Relaxed structures from a DFT study of gaseous ZrCpF2; name: (cyclopentadienyl)difluorozirconium

They can include metastable forms and fragments. An ion may have rearranged or come apart. Learned potentials proposed many of the starting structures.

The neutral form of ZrCpF2 (5 C, 2 F, 5 H and 1 Zr atoms, doublet), relaxed in ωB97X-D3(BJ):
13
pbc="F F F"
Zr 1.462 -0.323 0.264
C -0.789 0.459 1.039
C -0.98 -0.842 0.493
C -0.698 -0.782 -0.89
C -0.304 0.551 -1.208
C -0.391 1.318 -0.01
H -0.93 0.741 2.083
H -1.29 -1.729 1.048
H -0.731 -1.621 -1.586
H -0.059 0.93 -2.2
H -0.147 2.377 0.089
F 2.202 -2.056 -0.179
F 2.655 0.977 1.059

The cation of ZrCpF2 (5 C, 2 F, 5 H and 1 Zr atoms, charge +1, singlet), relaxed in ωB97X-D3(BJ):
13
pbc="F F F"
Zr -0.571 -0.93 1.025
C -0.85 1.073 -0.351
C 0.331 1.286 0.42
C 1.273 0.304 0.044
C 0.695 -0.491 -1.005
C -0.602 0.002 -1.262
H -1.763 1.672 -0.301
H 0.465 2.038 1.201
H 2.274 0.181 0.464
H 1.179 -1.324 -1.52
H -1.305 -0.395 -1.998
F 0.021 -0.784 2.802
F -1.148 -2.632 0.479

The anion of ZrCpF2 (5 C, 2 F, 5 H and 1 Zr atoms, charge -1, singlet), relaxed in ωB97X-D3(BJ):
13
pbc="F F F"
Zr 1.454 -0.42 0.212
C -0.814 0.535 1.017
C -0.96 -0.811 0.569
C -0.683 -0.798 -0.838
C -0.306 0.529 -1.233
C -0.423 1.339 -0.065
H -0.905 0.868 2.053
H -1.342 -1.644 1.157
H -0.688 -1.674 -1.491
H -0.116 0.885 -2.244
H -0.16 2.397 -0.004
F 2.438 -1.951 -0.56
F 2.505 0.744 1.428
